Relaxed structures from a DFT study of CH3CHCH3 adsorbed on Si-terminated tetragonal WSi2(112)

They can include metastable forms and reference structures, such as a clean host or a free molecule. Learned potentials proposed many of the starting structures, and made any amorphous part.

A slab (C3H7Si60W24), relaxed in rev-vdW-DF2 with the first 48 atoms held:
94
Lattice="12.8777 0 0 -3.2607 9.6582 0 0 0 25" pbc="T T F"
Si 3.079 3.092 6
Si 9.518 3.092 6
Si -0.154 6.311 6
Si 6.285 6.311 6
Si 3.051 9.531 6
Si 9.49 9.531 6
Si 5.51 2.3 6.67
Si 11.949 2.3 6.67
Si 2.276 5.519 6.67
Si 8.715 5.519 6.67
Si -0.957 8.739 6.67
Si 5.482 8.739 6.67
W 1.479 1.485 7.322
W 7.918 1.485 7.322
W 4.685 4.705 7.322
W 11.124 4.705 7.322
W 1.451 7.924 7.322
W 7.89 7.924 7.322
Si 3.887 0.671 7.973
Si 10.326 0.671 7.973
Si 0.654 3.89 7.973
Si 7.093 3.89 7.973
Si 3.86 7.109 7.973
Si 10.299 7.109 7.973
Si 3.085 3.098 8.643
Si 9.524 3.098 8.643
Si -0.148 6.317 8.643
Si 6.29 6.317 8.643
Si 3.057 9.537 8.643
Si 9.496 9.537 8.643
W 5.493 2.283 9.294
W 11.932 2.283 9.294
W 2.26 5.503 9.294
W 8.699 5.503 9.294
W -0.973 8.722 9.294
W 5.465 8.722 9.294
Si 1.462 1.468 9.946
Si 7.901 1.468 9.946
Si 4.668 4.688 9.946
Si 11.107 4.688 9.946
Si 1.435 7.907 9.946
Si 7.874 7.907 9.946
Si 3.893 0.676 10.616
Si 10.332 0.676 10.616
Si 0.66 3.896 10.616
Si 7.099 3.896 10.616
Si 3.866 7.115 10.616
Si 10.304 7.115 10.616
W 3.086 3.087 11.261
W 9.517 3.09 11.273
W -0.16 6.316 11.264
W 6.285 6.31 11.27
W 3.049 9.529 11.27
W 9.489 9.53 11.271
Si 5.501 2.3 11.879
Si 11.948 2.299 11.882
Si 2.278 5.518 11.876
Si 8.712 5.517 11.877
Si -0.965 8.741 11.877
Si 5.473 8.737 11.878
Si 1.454 1.466 12.798
Si 7.901 1.455 12.763
Si 4.668 4.675 12.767
Si 11.114 4.67 12.778
Si 1.433 7.894 12.755
Si 7.876 7.893 12.76
W 3.912 0.7 13.178
W 10.349 0.699 13.172
W 0.683 3.917 13.158
W 7.126 3.921 13.178
W 3.888 7.14 13.184
W 10.328 7.143 13.184
Si 9.537 3.042 13.883
Si 3.081 3.057 13.877
Si -0.15 6.262 13.88
Si 6.29 6.271 13.883
Si 3.055 9.489 13.886
Si 9.477 9.513 13.874
Si 5.699 2.217 14.383
Si 8.896 5.444 14.375
Si 2.398 5.464 14.37
Si -0.784 8.666 14.376
Si 5.683 8.663 14.373
Si 12.118 2.244 14.513
C 12.095 2.266 16.44
H 10.683 3.943 16.629
H 0.87 0.831 16.673
H 11.334 1.515 16.722
H 1.375 2.538 16.665
H -0.481 4.417 16.657
C 0.582 1.844 16.994
C -1.195 3.64 16.976
H 0.567 1.858 18.096
H -1.209 3.631 18.079

A slab (C3H7Si60W24), relaxed in rev-vdW-DF2 with the first 48 atoms held:
94
Lattice="12.8777 0 0 -3.2607 9.6582 0 0 0 25" pbc="T T F"
Si 3.079 3.092 6
Si 9.518 3.092 6
Si -0.154 6.311 6
Si 6.285 6.311 6
Si 3.051 9.531 6
Si 9.49 9.531 6
Si 5.51 2.3 6.67
Si 11.949 2.3 6.67
Si 2.276 5.519 6.67
Si 8.715 5.519 6.67
Si -0.957 8.739 6.67
Si 5.482 8.739 6.67
W 1.479 1.485 7.322
W 7.918 1.485 7.322
W 4.685 4.705 7.322
W 11.124 4.705 7.322
W 1.451 7.924 7.322
W 7.89 7.924 7.322
Si 3.887 0.671 7.973
Si 10.326 0.671 7.973
Si 0.654 3.89 7.973
Si 7.093 3.89 7.973
Si 3.86 7.109 7.973
Si 10.299 7.109 7.973
Si 3.085 3.098 8.643
Si 9.524 3.098 8.643
Si -0.148 6.317 8.643
Si 6.29 6.317 8.643
Si 3.057 9.537 8.643
Si 9.496 9.537 8.643
W 5.493 2.283 9.294
W 11.932 2.283 9.294
W 2.26 5.503 9.294
W 8.699 5.503 9.294
W -0.973 8.722 9.294
W 5.465 8.722 9.294
Si 1.462 1.468 9.946
Si 7.901 1.468 9.946
Si 4.668 4.688 9.946
Si 11.107 4.688 9.946
Si 1.435 7.907 9.946
Si 7.874 7.907 9.946
Si 3.893 0.676 10.616
Si 10.332 0.676 10.616
Si 0.66 3.896 10.616
Si 7.099 3.896 10.616
Si 3.866 7.115 10.616
Si 10.304 7.115 10.616
W 3.075 3.09 11.271
W 9.518 3.091 11.272
W -0.147 6.306 11.261
W 6.283 6.31 11.274
W 3.052 9.529 11.27
W 9.485 9.535 11.265
Si 5.501 2.299 11.877
Si 11.941 2.301 11.877
Si 2.268 5.519 11.88
Si 8.714 5.518 11.882
Si -0.955 8.737 11.875
Si 5.479 8.736 11.877
Si 1.46 1.455 12.755
Si 7.904 1.455 12.76
Si 4.668 4.674 12.762
Si 11.101 4.688 12.787
Si 1.435 7.894 12.768
Si 7.881 7.888 12.781
W 3.915 0.702 13.183
W 10.355 0.704 13.184
W 0.678 3.919 13.179
W 7.116 3.918 13.169
W 3.893 7.14 13.178
W 10.328 7.135 13.157
Si 3.082 3.049 13.886
Si 9.507 3.072 13.875
Si -0.153 6.275 13.878
Si 6.305 6.259 13.888
Si 3.056 9.489 13.884
Si 9.495 9.482 13.878
Si 5.711 2.223 14.369
Si 12.118 2.229 14.379
Si 2.47 5.435 14.382
Si -0.835 8.683 14.367
Si 5.668 8.66 14.375
Si 8.903 5.444 14.513
C 8.916 5.488 16.439
H 8.945 7.688 16.497
H 8.546 3.344 16.749
H 9.997 5.397 16.664
H 7.093 4.361 16.846
H 7.342 6.965 16.769
C 8.419 6.84 16.964
C 8.168 4.323 17.086
H 8.567 6.905 18.055
H 8.27 4.364 18.183

A slab (C3H7Si60W24), relaxed in rev-vdW-DF2 with the first 48 atoms held:
94
Lattice="12.8777 0 0 -3.2607 9.6582 0 0 0 25" pbc="T T F"
Si 3.079 3.092 6
Si 9.518 3.092 6
Si -0.154 6.311 6
Si 6.285 6.311 6
Si 3.051 9.531 6
Si 9.49 9.531 6
Si 5.51 2.3 6.67
Si 11.949 2.3 6.67
Si 2.276 5.519 6.67
Si 8.715 5.519 6.67
Si -0.957 8.739 6.67
Si 5.482 8.739 6.67
W 1.479 1.485 7.322
W 7.918 1.485 7.322
W 4.685 4.705 7.322
W 11.124 4.705 7.322
W 1.451 7.924 7.322
W 7.89 7.924 7.322
Si 3.887 0.671 7.973
Si 10.326 0.671 7.973
Si 0.654 3.89 7.973
Si 7.093 3.89 7.973
Si 3.86 7.109 7.973
Si 10.299 7.109 7.973
Si 3.085 3.098 8.643
Si 9.524 3.098 8.643
Si -0.148 6.317 8.643
Si 6.29 6.317 8.643
Si 3.057 9.537 8.643
Si 9.496 9.537 8.643
W 5.493 2.283 9.294
W 11.932 2.283 9.294
W 2.26 5.503 9.294
W 8.699 5.503 9.294
W -0.973 8.722 9.294
W 5.465 8.722 9.294
Si 1.462 1.468 9.946
Si 7.901 1.468 9.946
Si 4.668 4.688 9.946
Si 11.107 4.688 9.946
Si 1.435 7.907 9.946
Si 7.874 7.907 9.946
Si 3.893 0.676 10.616
Si 10.332 0.676 10.616
Si 0.66 3.896 10.616
Si 7.099 3.896 10.616
Si 3.866 7.115 10.616
Si 10.304 7.115 10.616
W 3.078 3.091 11.271
W 9.515 3.09 11.27
W -0.155 6.309 11.272
W 6.291 6.306 11.261
W 3.046 9.535 11.265
W 9.49 9.529 11.27
Si 5.501 2.302 11.877
Si 11.94 2.299 11.878
Si 2.276 5.518 11.881
Si 8.707 5.519 11.879
Si -0.96 8.736 11.876
Si 5.483 8.737 11.876
Si 1.465 1.455 12.76
Si 7.899 1.455 12.756
Si 4.66 4.686 12.796
Si 11.106 4.674 12.763
Si 1.442 7.889 12.778
Si 7.874 7.895 12.767
W 3.917 0.704 13.183
W 10.354 0.702 13.184
W 0.678 3.918 13.173
W 7.118 3.919 13.178
W 3.889 7.136 13.158
W 10.331 7.141 13.178
Si 3.066 3.074 13.875
Si 9.521 3.051 13.886
Si -0.135 6.261 13.882
Si 6.287 6.276 13.876
Si 3.055 9.482 13.881
Si 9.495 9.491 13.883
Si -0.728 2.224 14.373
Si 5.681 2.229 14.377
Si 8.903 5.439 14.383
Si -0.774 8.663 14.374
Si 5.605 8.683 14.369
Si 2.449 5.46 14.513
C 2.442 5.468 16.441
H 4.307 4.309 16.606
H 2.396 7.643 16.644
H 1.804 4.61 16.723
H 4.527 6.074 16.675
H 0.784 6.889 16.7
C 3.861 5.247 16.974
C 1.837 6.76 16.996
H 3.853 5.209 18.076
H 1.877 6.757 18.099
